Relaxed point defects in Y2Si2O7 (P21/m)

Each is one defect in a periodic cell, named by the atoms that it adds and removes. Nearby atoms may have rearranged, and its site needn't be the most stable one. Unless it was free, the lattice is the bulk crystal's, which may come from another functional.

One interstitial H atom (HO42Si12Y12, charge -1), loosely relaxed in r2SCAN:
67
Lattice="5.0385 -8.0742 -0.0023 7.4035 0 -6.9528 7.712 0 6.9459" pbc="T T T"
Si 10.679 -6.071 -6.036
Y 13.003 -8.022 -5.231
O 7.037 -2.023 -4.762
O 11.594 -6.059 -4.626
O 9.824 -3.386 -4.135
O 4.798 -0.652 -4.11
O 9.811 -0.648 -4.13
Si 10.661 -2.013 -3.981
Si 5.648 -2.022 -3.938
Si 11.846 -6.052 -2.971
O 7.678 -7.401 -2.824
O 12.704 -7.413 -2.832
O 7.672 -4.673 -2.838
O 12.664 -4.67 -2.818
O 5.903 -2.019 -2.294
O 10.91 -2.014 -2.325
O 10.442 -6.062 -2.18
O 15.481 -6.055 -2.173
Y 4.473 -3.961 -1.753
Y 9.509 -3.971 -1.753
Y 14.568 -3.924 -1.797
Y 4.471 -0.086 -1.753
Y 9.5 -0.058 -1.749
O 3.294 -2.02 -1.339
O 8.354 -2.018 -1.315
O 13.374 -2.012 -1.268
Si 11.814 -2.011 -0.906
Si 6.817 -2.018 -0.814
O 6.155 -3.387 -0.253
O 16.282 -3.344 -0.271
O 1.169 -0.69 -0.263
O 6.161 -0.643 -0.259
O 11.229 -3.347 -0.218
O 11.225 -0.678 -0.219
O 8.891 -7.382 0.229
O 13.923 -7.395 0.241
O 18.982 -7.403 0.224
O 3.843 -4.728 0.232
O 8.891 -4.707 0.241
O 13.951 -4.718 0.222
Si 8.315 -6.05 0.924
Si 13.357 -6.043 0.918
H 7.649 -2.016 1.129
O 6.748 -6.058 1.286
O 16.829 -6.069 1.288
O 11.791 -6.035 1.285
Y 15.688 -4.098 1.713
Y 10.653 -7.997 1.756
Y 15.662 -8.035 1.791
Y 5.599 -4.1 1.763
Y 10.629 -4.074 1.795
O 4.663 -2.01 2.184
O 9.749 -2.019 2.241
O 9.225 -6.057 2.333
O 14.27 -6.048 2.326
Si 8.143 -2.017 2.632
O 12.508 -3.389 2.838
O 7.421 -3.483 2.906
O 7.428 -0.547 2.904
Si 9.48 -6.068 3.989
Si 14.534 -6.041 3.977
O 10.303 -7.447 4.133
O 10.347 -4.714 4.132
O 8.494 -2.016 4.547
O 13.14 -6.043 4.78
Y 7.175 -0.101 5.152
Si 9.423 -2.018 5.918

One interstitial H atom (HO42Si12Y12, atomic moments summing to 0.6 μB), loosely relaxed in r2SCAN:
67
Lattice="5.0385 -8.0742 -0.0023 7.4035 0 -6.9528 7.712 0 6.9459" pbc="T T T"
Si 10.685 -6.059 -6.055
Y 13.01 -8.007 -5.209
O 7.027 -2.016 -4.788
O 11.603 -6.058 -4.636
O 9.815 -3.389 -4.136
O 9.817 -0.652 -4.137
Si 5.625 -2.021 -3.995
Si 10.664 -2.021 -3.997
Si 11.853 -6.059 -2.986
O 7.661 -7.43 -2.834
O 12.699 -7.429 -2.84
O 7.664 -4.687 -2.835
O 12.695 -4.686 -2.838
O 5.886 -2.023 -2.343
O 10.924 -2.017 -2.345
O 10.452 -6.059 -2.188
O 15.469 -6.058 -2.236
Y 4.488 -3.972 -1.767
Y 9.519 -3.979 -1.765
Y 14.542 -3.968 -1.773
Y 4.477 -0.066 -1.762
Y 9.505 -0.072 -1.77
O 3.325 -2.027 -1.301
O 8.363 -2.022 -1.305
O 13.401 -2.015 -1.306
H 17.211 -6.059 -0.913
Si 6.799 -2.021 -0.934
Si 11.837 -2.012 -0.937
O 16.292 -3.366 -0.251
O 11.255 -0.673 -0.25
O 6.217 -3.356 -0.244
O 11.255 -3.348 -0.247
O 1.18 -0.692 -0.24
O 6.218 -0.683 -0.249
O 8.907 -7.396 0.223
O 13.95 -7.394 0.214
O 18.999 -7.403 0.224
O 3.882 -4.715 0.231
O 8.911 -4.724 0.22
O 13.95 -4.724 0.214
Si 8.326 -6.058 0.914
Si 13.364 -6.059 0.903
O 6.761 -6.057 1.279
O 11.799 -6.059 1.265
O 16.84 -6.058 1.315
Y 10.642 -8.012 1.738
Y 15.669 -8.02 1.744
Y 5.604 -4.106 1.743
Y 10.642 -4.111 1.737
Y 15.673 -4.096 1.744
O 4.661 -2.022 2.161
O 9.701 -2.027 2.159
O 9.244 -6.06 2.315
O 14.27 -6.058 2.317
O 7.45 -3.391 2.816
O 12.501 -3.396 2.804
O 7.461 -0.65 2.808
O 12.484 -0.656 2.811
Si 8.299 -2.024 2.953
Si 9.51 -6.056 3.982
Si 14.532 -6.058 3.968
O 10.35 -7.439 4.086
O 10.348 -4.672 4.087
O 8.56 -2.022 4.606
O 13.13 -6.057 4.763
Y 7.165 -0.069 5.18
Si 9.474 -2.028 6.015

One interstitial H atom (HO84Si24Y24, charge +1), loosely relaxed in r2SCAN:
133
Lattice="7.4035 -8.0742 -6.9528 7.4035 8.0742 -6.9528 7.712 -8.0742 6.9459" pbc="T T T"
O 14.413 -2.019 -11.727
O 12.161 -0.658 -11.072
Si 13.008 -2.029 -10.938
O 15.049 -4.691 -9.8
O 13.268 -2.035 -9.285
O 12.821 2.019 -9.113
Y 11.852 -3.992 -8.685
Y 16.911 -4.011 -8.71
Y 11.859 -0.064 -8.702
O 15.73 -2.068 -8.238
O 10.731 -2.034 -8.233
Si 9.168 -2.043 -7.868
Si 14.161 -2.043 -7.874
Si 9.168 6.081 -7.868
O 8.58 -3.38 -7.188
O 13.587 -3.375 -7.185
O 8.584 -0.709 -7.175
O 13.613 -0.694 -7.189
O 8.584 4.748 -7.176
O 11.27 -7.381 -6.658
O 16.272 -7.387 -6.718
O 21.331 -7.39 -6.72
O 11.271 -4.728 -6.657
O 16.272 -4.721 -6.718
O 11.255 0.684 -6.721
O 11.256 3.355 -6.721
Si 10.654 -6.055 -5.981
Si 15.689 -6.054 -6.018
Si 10.666 2.02 -6.032
O 9.085 -6.054 -5.65
O 19.178 -6.056 -5.663
O 9.101 2.02 -5.664
O 14.126 -6.054 -5.622
Y 7.94 -8.015 -5.207
Y 13.008 -8.04 -5.197
Y 18.026 -8.008 -5.205
Y 7.939 -4.095 -5.207
Y 13.008 -4.069 -5.197
Y 18.028 -4.102 -5.206
Y 7.951 0.064 -5.2
Y 12.995 0.071 -5.205
Y 7.951 3.975 -5.2
O 12.049 -10.096 -4.781
O 17.101 -10.106 -4.793
O 7.01 -2.015 -4.774
O 12.048 -2.013 -4.781
O 6.536 -6.055 -4.61
O 16.617 -6.054 -4.62
O 6.483 2.02 -4.629
O 11.587 2.02 -4.626
O 11.471 -6.057 -4.5
O 9.792 -8.737 -4.1
O 14.863 -8.74 -4.134
O 4.76 -3.379 -4.119
O 9.792 -3.372 -4.1
O 14.863 -3.371 -4.133
O 4.766 -0.633 -4.133
O 9.801 -0.633 -4.132
O 14.857 -0.631 -4.136
O 4.767 4.67 -4.133
O 9.801 4.673 -4.133
Si 10.646 -10.109 -3.99
Si 15.703 -10.112 -3.992
Si 5.605 -2.007 -3.984
Si 10.646 -2 -3.99
Si 15.703 -1.999 -3.992
Si 6.811 -6.054 -2.964
Si 11.996 -6.054 -2.953
Si 16.886 -6.054 -2.971
Si 6.788 2.02 -2.982
Si 11.855 2.02 -2.978
O 12.695 -12.757 -2.836
O 17.733 -12.764 -2.844
O 7.681 -7.412 -2.826
O 12.77 -7.438 -2.827
O 17.724 -7.429 -2.828
O 7.68 -4.696 -2.826
O 12.766 -4.667 -2.829
O 17.726 -4.681 -2.829
O 12.696 0.648 -2.836
O 7.646 0.657 -2.847
O 10.908 -10.123 -2.336
O 15.973 -10.111 -2.338
O 5.864 -1.999 -2.332
O 10.907 -1.986 -2.336
O 15.973 -1.998 -2.339
O 15.489 -6.054 -2.17
O 5.397 2.019 -2.166
O 10.455 2.02 -2.178
O 10.678 -6.056 -1.881
Y 14.541 -12.056 -1.757
Y 14.616 -8.162 -1.754
Y 14.615 -3.947 -1.754
Y 14.541 -0.054 -1.757
Y 9.507 -0.024 -1.757
Y 9.422 -8.284 -1.745
Y 4.457 -3.971 -1.75
Y 9.421 -3.826 -1.745
Y 4.449 -0.044 -1.732
O 13.396 -10.093 -1.302
O 3.327 -2.002 -1.28
O 8.327 -1.966 -1.285
O 13.396 -2.016 -1.301
Si 11.834 -10.102 -0.932
H 10.988 -6.056 -0.936
Si 6.758 -1.991 -0.921
Si 11.833 -2.007 -0.932
O 11.228 -8.758 -0.267
O 11.227 -3.352 -0.267
O 11.241 -11.43 -0.234
O 6.209 -3.341 -0.236
O 1.177 -0.656 -0.235
O 6.183 -0.659 -0.232
O 11.24 -0.68 -0.233
O 13.926 -12.794 0.234
O 8.915 -7.381 0.196
O 13.958 -7.395 0.204
O 8.915 -4.73 0.196
O 13.957 -4.715 0.204
Si 13.338 -14.13 0.922
Si 8.317 -6.055 0.899
Si 13.358 -6.055 0.867
O 11.754 -6.056 1.073
O 6.755 -6.055 1.267
Y 10.633 -8.026 1.742
Y 5.592 -4.106 1.748
Y 10.634 -4.085 1.742
O 9.698 -10.08 2.159
O 9.241 -6.056 2.303
O 7.453 -3.405 2.817
Si 9.478 -6.056 3.962
O 10.329 -7.422 4.108
O 8.076 -6.055 4.752

One interstitial Ag atom (AgO42Si12Y12, charge +1), loosely relaxed in r2SCAN:
67
Lattice="5.0385 -8.0742 -0.0023 7.4035 0 -6.9528 7.712 0 6.9459" pbc="T T T"
Si 10.67 -6.034 -6.022
Y 12.978 -8.001 -5.19
O 7.008 -2.008 -4.772
O 11.588 -6.044 -4.621
O 9.787 -3.403 -4.136
O 9.817 -0.651 -4.149
Si 5.584 -2.02 -4.026
Si 10.637 -2.036 -3.995
Si 11.848 -6.061 -2.973
O 12.717 -7.412 -2.839
O 7.627 -4.707 -2.834
O 12.65 -4.669 -2.805
O 5.757 -2.032 -2.367
O 10.884 -2.03 -2.336
O 10.435 -6.102 -2.195
O 15.477 -6.027 -2.195
Y 9.525 -4.067 -1.853
Y 9.557 0.001 -1.858
Y 4.431 -3.985 -1.752
Y 4.405 -0.085 -1.752
Y 14.508 -3.976 -1.725
O 8.238 -2.025 -1.524
O 3.277 -2.036 -1.258
O 13.363 -2.025 -1.277
Si 6.688 -2.029 -1.008
Si 11.802 -2.034 -0.931
O 6.195 -3.366 -0.265
O 6.182 -0.695 -0.267
O 11.201 -3.366 -0.235
O 16.254 -3.369 -0.193
O 1.151 -0.673 -0.193
O 11.203 -0.709 -0.22
O 8.88 -7.406 0.232
O 13.95 -7.423 0.196
O 18.933 -7.385 0.24
O 3.855 -4.707 0.239
O 8.9 -4.736 0.198
O 13.895 -4.749 0.233
Ag 8.918 -2.021 0.469
Si 8.301 -6.062 0.907
Si 13.345 -6.104 0.905
O 11.782 -6.127 1.276
O 6.743 -6.048 1.29
O 16.819 -6.023 1.3
Y 10.594 -8.055 1.751
Y 15.736 -7.926 1.784
Y 10.7 -4.212 1.77
Y 5.594 -4.108 1.751
Y 15.613 -4.094 1.77
O 4.641 -2.048 2.173
O 9.225 -6.064 2.314
O 14.243 -6.09 2.321
O 9.754 -2.033 2.398
O 12.495 -3.413 2.763
O 7.433 -0.668 2.849
O 12.48 -0.634 2.792
O 7.449 -3.401 2.859
Si 8.266 -2.028 3.088
Si 9.476 -6.061 3.966
Si 14.484 -6.073 3.979
O 10.276 -7.455 4.132
O 15.342 -7.435 4.122
O 10.342 -4.708 4.104
O 8.486 -2.022 4.712
O 13.083 -6.066 4.767
Y 7.106 -0.059 5.229
Si 9.437 -2.026 6.093

One interstitial Ag atom (AgO42Si12Y12, charge +3), loosely relaxed in r2SCAN:
67
Lattice="5.0385 -8.0742 -0.0023 7.4035 0 -6.9528 7.712 0 6.9459" pbc="T T T"
Si 10.699 -6.042 -6.03
Y 13.027 -7.988 -5.228
O 7.091 -1.987 -4.775
O 11.617 -6.078 -4.628
O 9.792 -3.401 -4.152
O 9.865 -0.625 -4.167
O 4.816 -0.664 -4.125
Si 5.679 -2.022 -4.018
Si 10.644 -2.035 -4.015
Si 11.886 -6.089 -2.982
O 12.789 -7.415 -2.833
O 7.673 -4.738 -2.833
O 12.627 -4.661 -2.804
O 5.856 -2.038 -2.36
O 10.896 -2.037 -2.351
O 10.468 -6.147 -2.213
O 15.529 -5.986 -2.194
Y 14.689 -8.018 -1.923
Y 9.605 -4.137 -1.945
Y 4.418 -0.089 -1.754
Y 4.502 -4.004 -1.729
Y 14.513 -3.988 -1.742
O 8.297 -2.015 -1.403
O 13.382 -2.031 -1.273
O 3.326 -2.049 -1.232
Si 11.82 -2.072 -0.957
Si 6.684 -2.006 -0.962
O 11.208 -3.397 -0.247
O 16.243 -3.366 -0.217
O 6.249 -3.346 -0.21
O 11.155 -0.791 -0.194
O 1.193 -0.667 -0.223
O 6.182 -0.673 -0.239
O 8.926 -7.163 0.145
O 18.929 -7.404 0.227
O 13.924 -4.945 0.15
O 3.885 -4.715 0.237
O 13.969 -7.627 0.26
O 8.92 -4.511 0.276
Ag 9.01 -2.082 0.439
Si 13.371 -6.247 0.92
Si 8.31 -5.904 0.945
O 11.815 -6.208 1.285
O 6.761 -5.977 1.299
O 16.847 -6.014 1.294
Y 15.614 -4.106 1.737
Y 10.549 -8.048 1.774
Y 15.846 -7.899 1.82
Y 10.875 -4.271 1.796
Y 5.549 -4.095 1.784
O 4.643 -2.04 2.153
O 14.28 -6.131 2.312
O 9.26 -5.998 2.318
O 9.721 -2.069 2.287
O 12.623 -3.433 2.753
O 7.431 -0.683 2.803
O 7.439 -3.409 2.851
Si 8.238 -2.04 3.08
Si 14.518 -6.099 3.974
Si 9.53 -6.022 3.971
O 15.371 -7.47 4.101
O 10.276 -7.448 4.134
O 10.431 -4.693 4.094
O 8.564 -2.02 4.667
O 13.121 -6.084 4.764
Y 7.135 -0.054 5.225
Si 9.472 -2.034 6.082

One interstitial Ag atom (AgO42Si12Y12, charge -1), loosely relaxed in r2SCAN:
67
Lattice="5.0385 -8.0742 -0.0023 7.4035 0 -6.9528 7.712 0 6.9459" pbc="T T T"
Si 10.694 -6.055 -6.029
Y 12.97 -8.04 -5.106
O 7.015 -2.028 -4.734
O 11.555 -6.056 -4.593
O 9.831 -3.435 -4.166
O 9.764 -0.698 -4.072
O 4.809 -0.595 -4.128
Si 10.633 -2.055 -3.959
Si 5.61 -1.981 -3.947
O 7.615 -4.616 -2.987
Si 11.815 -6.051 -2.939
O 12.658 -7.423 -2.784
O 12.658 -4.68 -2.791
O 10.861 -2.092 -2.307
O 5.838 -1.983 -2.291
O 15.462 -6.063 -2.161
O 10.408 -6.042 -2.148
Y 4.464 -3.965 -1.786
Y 14.549 -3.986 -1.767
Y 9.517 -0.072 -1.758
Y 9.383 -4.006 -1.7
Y 4.354 -0.005 -1.704
O 3.3 -2.013 -1.264
O 8.311 -2.003 -1.268
O 13.37 -2.034 -1.316
Si 11.808 -2.057 -0.923
Si 6.75 -1.94 -0.884
Ag 6.483 -6.06 -0.591
O 16.285 -3.417 -0.271
O 11.241 -0.704 -0.254
O 11.238 -3.378 -0.208
O 6.19 -0.585 -0.234
O 6.164 -3.237 -0.132
O 1.141 -0.77 -0.127
O 13.931 -7.403 0.199
O 19.02 -7.382 0.227
O 3.91 -4.731 0.237
O 13.917 -4.718 0.196
O 8.944 -7.439 0.384
O 8.956 -4.673 0.376
Si 13.369 -6.062 0.904
Si 8.297 -6.052 0.98
O 16.837 -6.062 1.218
O 11.807 -6.055 1.267
Y 15.665 -7.996 1.736
Y 15.654 -4.133 1.735
Y 10.65 -7.974 1.801
O 6.824 -6.054 1.764
Y 5.573 -4.062 1.846
Y 10.659 -4.126 1.795
O 4.65 -1.997 2.238
O 9.695 -2.03 2.182
O 14.333 -6.056 2.255
O 9.313 -6.053 2.374
O 7.441 -0.668 2.824
O 7.439 -3.378 2.872
O 12.457 -3.332 2.851
Si 8.304 -2.019 2.984
O 15.336 -7.487 3.952
Si 9.478 -6.054 4.025
Si 14.476 -6.055 4.001
O 10.273 -7.454 4.201
O 10.276 -4.656 4.205
O 12.807 -6.054 4.27
O 8.552 -1.985 4.639
Y 7.12 -0.07 5.157
Si 9.45 -2.052 6.053

One interstitial Ag atom (AgO42Si12Y12, charge -3), loosely relaxed in r2SCAN:
67
Lattice="5.0385 -8.0742 -0.0023 7.4035 0 -6.9528 7.712 0 6.9459" pbc="T T T"
Si 10.583 -6.078 -6.062
Y 12.845 -7.943 -5.186
Si 10.316 -1.957 -4.875
O 6.976 -2.023 -4.825
O 11.496 -6.053 -4.657
O 9.74 -3.351 -4.219
O 9.665 -0.607 -4.173
Si 5.601 -2.088 -4.001
Ag 14.278 -5.959 -3.429
Si 11.862 -6.058 -2.937
O 7.732 -4.682 -2.869
O 12.116 -7.744 -2.772
O 7.683 -7.422 -2.817
O 12.07 -4.378 -2.726
O 5.881 -2.152 -2.35
O 10.35 -6.076 -2.212
O 10.87 -1.865 -2.23
O 15.946 -6.241 -1.907
Y 9.822 -3.907 -1.938
Y 4.435 -3.957 -1.753
Y 9.452 -0.218 -1.773
Y 4.647 -0.066 -1.845
Y 14.521 -3.741 -1.654
O 8.346 -2.136 -1.267
O 3.343 -2.025 -1.209
O 13.382 -1.895 -1.208
Si 6.787 -2.142 -0.926
Si 11.791 -1.905 -0.9
O 6.146 -3.439 -0.219
O 11.34 -3.272 -0.155
O 16.229 -3.32 -0.179
O 6.236 -0.795 -0.241
O 1.156 -0.647 -0.178
Si 2.109 -1.991 -0.122
O 11.229 -0.617 -0.107
O 8.994 -7.436 0.19
O 13.91 -7.412 0.211
O 18.935 -7.367 0.154
O 9.043 -4.759 0.164
O 3.724 -4.715 0.205
O 13.934 -4.736 0.236
Si 8.379 -6.076 0.804
Si 13.345 -6.081 0.902
O 6.787 -6.054 1.026
O 11.775 -6.08 1.22
O 16.745 -6.108 1.3
Y 10.652 -4.125 1.693
Y 5.644 -0.002 1.719
Y 5.406 -4.084 1.803
Y 15.611 -4.149 1.778
Y 10.505 -0.001 1.807
O 4.563 -1.969 2.051
O 9.677 -2.142 2.164
O 9.181 -6.117 2.34
O 14.216 -6.079 2.346
O 7.578 -0.631 2.626
O 7.31 -3.379 2.713
O 12.544 -3.493 2.782
O 12.381 -0.782 2.808
Si 8.253 -2.071 2.939
O 10.646 -7.444 3.954
Si 9.714 -6.142 3.971
Si 14.579 -6.035 3.999
O 10.458 -4.718 3.998
O 8.399 -2.051 4.549
O 13.196 -6.023 4.821
Y 7.362 -0.137 5.171

One interstitial Ag atom (AgO42Si12Y12, charge -2, atomic moments summing to 0.6 μB), loosely relaxed in r2SCAN:
67
Lattice="5.0385 -8.0742 -0.0023 7.4035 0 -6.9528 7.712 0 6.9459" pbc="T T T"
Si 10.679 -5.997 -6.006
Y 12.942 -7.98 -5.149
O 7.011 -2.021 -4.784
O 11.613 -5.998 -4.621
O 9.8 -3.401 -4.115
O 9.79 -0.67 -4.125
Si 10.646 -2.032 -3.982
Si 11.873 -5.993 -2.983
O 7.647 -4.709 -2.855
O 7.615 -7.407 -2.799
O 12.731 -7.36 -2.85
O 12.717 -4.635 -2.804
O 5.699 -2.035 -2.41
O 10.904 -2.029 -2.323
O 15.498 -6.122 -2.188
O 10.454 -6.041 -2.216
Y 9.497 -3.994 -1.787
Y 4.404 -0.081 -1.818
Y 9.501 -0.077 -1.789
Y 14.595 -3.976 -1.725
O 8.195 -2.035 -1.716
O 13.392 -2.038 -1.273
O 3.277 -2.004 -1.186
Si 6.699 -2.034 -1.02
Si 11.832 -2.042 -0.918
O 6.106 -3.458 -0.477
O 6.134 -0.59 -0.499
O 11.287 -3.407 -0.258
O 11.302 -0.673 -0.248
O 16.297 -3.362 -0.139
O 1.147 -0.665 -0.134
O 8.888 -4.876 0.126
O 13.909 -7.318 0.155
O 3.841 -4.671 0.238
O 8.909 -7.531 0.255
O 18.976 -7.34 0.255
O 13.937 -4.68 0.27
Ag 8.501 -2.032 0.642
Si 8.341 -6.182 0.903
Si 13.326 -6.019 0.912
O 6.774 -6.085 1.277
O 11.765 -6.07 1.266
O 16.823 -6.053 1.317
Y 5.841 -3.968 1.665
Y 5.843 -0.129 1.66
Y 10.536 -4.053 1.762
Y 15.645 -4.119 1.799
Y 10.573 -0.016 1.761
O 4.65 -2.045 2.188
O 9.222 -6.076 2.304
O 14.23 -6.085 2.321
O 12.495 -3.435 2.693
O 12.513 -0.617 2.708
O 10.07 -2.027 2.88
Si 13.28 -2.034 2.884
O 7.602 -3.495 3.041
Si 8.41 -2.024 3.032
O 7.596 -0.56 3.048
Si 9.482 -6.143 3.936
Si 14.474 -6.055 3.974
O 10.322 -7.512 4.082
O 10.31 -4.772 4.123
O 13.081 -6.032 4.771
O 8.459 -2.024 4.78
Y 12.068 -3.956 5.148
Y 7.135 -0.079 5.238
Si 9.429 -2.006 6.121

One interstitial Ag atom (AgO42Si12Y12, charge +2, atomic moments summing to 0.9 μB), loosely relaxed in r2SCAN:
67
Lattice="5.0385 -8.0742 -0.0023 7.4035 0 -6.9528 7.712 0 6.9459" pbc="T T T"
Si 10.704 -6.039 -6.029
Y 13.025 -7.989 -5.212
O 7.07 -1.994 -4.772
O 11.62 -6.067 -4.626
O 9.859 -0.638 -4.156
O 9.797 -3.402 -4.146
Si 5.65 -2.022 -4.025
Si 10.654 -2.038 -4.007
Si 11.885 -6.078 -2.979
O 12.775 -7.412 -2.833
O 7.669 -4.729 -2.832
O 12.646 -4.662 -2.807
O 5.819 -2.041 -2.365
O 10.904 -2.04 -2.345
O 10.468 -6.13 -2.207
O 15.521 -6.004 -2.196
Y 14.664 -8.039 -1.897
Y 9.587 -4.115 -1.908
Y 4.484 -4 -1.74
Y 14.523 -3.984 -1.735
Y 4.424 -0.089 -1.747
O 8.286 -2.021 -1.457
O 13.385 -2.029 -1.273
O 3.317 -2.049 -1.248
Si 6.7 -2.019 -0.99
Si 11.823 -2.054 -0.944
O 6.199 -0.689 -0.253
O 6.246 -3.356 -0.236
O 11.207 -3.377 -0.238
O 16.259 -3.368 -0.208
O 11.18 -0.757 -0.207
O 1.192 -0.669 -0.21
O 13.973 -7.554 0.237
O 18.95 -7.396 0.23
O 8.923 -7.275 0.183
O 13.926 -4.864 0.18
O 3.889 -4.709 0.239
O 8.924 -4.599 0.248
Ag 8.998 -2.073 0.443
Si 13.379 -6.192 0.905
Si 8.326 -5.973 0.921
O 11.819 -6.179 1.275
O 6.772 -6.007 1.293
O 16.852 -6.018 1.294
Y 15.619 -4.104 1.747
Y 10.579 -8.051 1.758
Y 15.813 -7.906 1.802
Y 10.82 -4.261 1.786
Y 5.589 -4.105 1.77
O 4.653 -2.047 2.158
O 14.279 -6.112 2.312
O 9.261 -6.03 2.314
O 9.747 -2.055 2.331
O 12.583 -3.427 2.752
O 7.445 -0.681 2.815
O 12.519 -0.652 2.806
O 7.462 -3.406 2.852
Si 8.267 -2.035 3.085
Si 14.517 -6.09 3.972
Si 9.521 -6.043 3.967
O 10.288 -7.457 4.132
O 15.371 -7.459 4.106
O 10.409 -4.704 4.097
O 8.539 -2.019 4.689
O 13.119 -6.079 4.763
Y 7.135 -0.058 5.223
Si 9.47 -2.031 6.087

One interstitial Ag atom (AgO84Si24Y24, atomic moments summing to 0.7 μB), relaxed in r2SCAN:
133
Lattice="7.4035 -8.0742 -6.9528 7.4035 8.0742 -6.9528 7.712 -8.0742 6.9459" pbc="T T T"
O 14.438 -2.013 -11.733
O 12.229 -0.615 -11.047
Si 13.045 -2.004 -10.928
O 15.027 -4.642 -9.897
O 13.295 -2.033 -9.271
O 12.846 2.022 -9.118
Y 11.825 -3.932 -8.754
Y 16.866 -3.998 -8.676
Y 11.908 -0.051 -8.686
O 10.727 -2.005 -8.249
O 15.761 -2.031 -8.227
Si 9.163 -2.01 -7.879
Si 14.198 -2.018 -7.855
Si 9.162 6.054 -7.88
Ag 13.89 -6.058 -7.547
O 8.594 -3.346 -7.18
O 8.577 -0.672 -7.206
O 13.624 -0.676 -7.174
O 8.577 4.716 -7.206
O 13.601 -3.338 -7.144
O 11.301 -7.376 -6.737
O 21.365 -7.388 -6.718
O 11.301 -4.726 -6.735
O 11.286 0.686 -6.706
O 11.288 3.357 -6.706
O 16.357 -7.413 -6.61
O 16.355 -4.69 -6.61
Si 10.693 -6.051 -6.04
Si 10.692 2.022 -6.027
Si 15.765 -6.052 -5.939
O 9.129 -6.052 -5.681
O 19.225 -6.051 -5.655
O 9.126 2.022 -5.69
O 14.243 -6.054 -5.287
Y 7.976 -8.012 -5.199
Y 18.085 -8.005 -5.172
Y 7.976 -4.091 -5.199
Y 18.084 -4.098 -5.172
Y 7.96 0.08 -5.227
Y 13.007 0.081 -5.188
Y 7.959 3.965 -5.228
Y 12.966 -8.057 -5.126
Y 12.97 -4.048 -5.128
O 12.06 -10.121 -4.753
O 17.107 -10.088 -4.775
O 7.035 -2.016 -4.78
O 12.06 -1.986 -4.753
O 6.596 2.022 -4.706
O 6.584 -6.051 -4.617
O 11.582 -6.053 -4.618
O 16.739 -6.051 -4.571
O 11.592 2.022 -4.608
O 14.828 -8.754 -4.114
O 9.831 -8.736 -4.131
O 4.824 -3.413 -4.095
O 9.829 -3.368 -4.13
O 14.834 -3.355 -4.115
O 4.754 -0.684 -4.135
O 9.807 -0.617 -4.123
O 14.863 -0.626 -4.131
O 4.753 4.73 -4.133
O 9.805 4.662 -4.123
Si 10.648 -10.123 -3.972
Si 15.703 -10.107 -3.988
Si 5.642 -2.025 -3.976
Si 10.648 -1.982 -3.972
Si 15.703 -1.998 -3.989
Si 6.84 -6.051 -2.966
Si 11.84 -6.052 -2.962
Si 6.787 2.023 -3.029
Si 11.849 2.023 -2.955
Si 16.931 -6.052 -2.918
O 7.629 0.617 -2.945
O 12.702 -12.76 -2.817
O 17.693 -12.742 -2.833
O 7.682 -7.424 -2.826
O 12.673 -7.429 -2.812
O 17.765 -7.429 -2.769
O 7.679 -4.677 -2.826
O 12.676 -4.675 -2.815
O 17.764 -4.676 -2.769
O 12.699 0.656 -2.817
O 5.195 2.021 -2.539
O 10.901 -10.118 -2.323
O 15.963 -10.105 -2.338
O 5.891 -1.995 -2.319
O 10.9 -1.986 -2.322
O 15.962 -1.999 -2.338
O 10.437 -6.051 -2.173
O 15.506 -6.054 -2.166
O 10.442 2.024 -2.163
Y 14.556 -12.045 -1.754
Y 9.523 -8.148 -1.753
Y 14.556 -8.14 -1.768
Y 9.52 -3.955 -1.752
Y 14.558 -3.966 -1.769
Y 4.419 -0.098 -1.802
Y 14.554 -0.061 -1.754
Y 4.504 -3.978 -1.734
Y 9.466 -0.031 -1.724
O 13.392 -10.098 -1.306
O 3.323 -2.025 -1.297
O 8.356 -1.995 -1.275
O 13.392 -2.008 -1.307
Si 11.831 -10.113 -0.924
Si 6.794 -2.009 -0.902
Si 11.83 -1.993 -0.924
O 11.256 -11.448 -0.23
O 11.243 -8.774 -0.24
O 6.221 -3.352 -0.222
O 11.242 -3.331 -0.239
O 1.19 -0.684 -0.227
O 6.196 -0.689 -0.191
O 11.258 -0.657 -0.23
O 13.962 -12.789 0.235
O 8.903 -7.39 0.221
O 13.916 -7.398 0.186
O 8.901 -4.715 0.221
O 13.916 -4.709 0.185
Si 13.379 -14.126 0.922
Si 8.318 -6.053 0.907
Si 13.35 -6.053 0.873
O 6.756 -6.054 1.281
O 11.789 -6.052 1.261
Y 10.641 -8.008 1.732
Y 10.639 -4.096 1.733
Y 5.606 -4.112 1.764
O 9.704 -10.089 2.178
O 9.232 -6.052 2.314
O 7.462 -3.408 2.822
Si 9.467 -6.053 3.968
O 10.288 -7.439 4.117
O 8.065 -6.053 4.76
